Relaxed structures from a DFT study of the antiphase boundary on (0 0 1) with displacement vector 1/2[1 0 0] in fluorite CoSi2

They can include metastable forms and reference structures, such as a clean host or a free molecule. Learned potentials proposed many of the starting structures, and made any amorphous part.

The faulted cell (13 Co and 26 Si atoms), relaxed in r2SCAN:
39
Lattice="3.7587 0 -0.0001 0 3.7587 -0.0006 1.8788 1.8738 34.5832" pbc="T T T"
Co 0 0 0
Si 3.759 1.879 1.327
Si 1.879 3.758 1.327
Co 1.879 1.878 2.663
Si 3.759 1.877 3.993
Si 1.879 3.758 3.993
Co 3.759 3.757 5.336
Si 3.759 1.878 6.631
Si 1.879 3.756 6.63
Co 1.88 1.877 8.02
Si 3.759 1.877 9.311
Si 1.879 3.756 9.311
Co 1.878 1.877 10.601
Si 3.758 1.876 11.991
Si 1.879 3.756 11.991
Co 3.758 3.755 13.286
Si 3.758 1.876 14.63
Si 1.878 3.754 14.631
Co 1.879 1.875 15.959
Si 3.758 1.873 17.292
Si 1.879 3.754 17.292
Co 3.758 3.752 18.625
Si 3.759 1.873 19.953
Si 1.879 3.751 19.953
Co 1.879 1.872 21.297
Si 3.758 1.87 22.592
Si 1.879 3.751 22.593
Co 3.759 3.75 23.983
Si 3.758 1.87 25.272
Si 1.879 3.75 25.272
Co 3.757 3.75 26.563
Si 3.758 1.87 27.953
Si 1.878 3.749 27.953
Co 1.878 1.87 29.248
Si 3.758 1.869 30.591
Si 1.878 3.75 30.59
Co 3.758 3.748 31.92
Si 3.758 1.869 33.256
Si 1.878 3.748 33.257
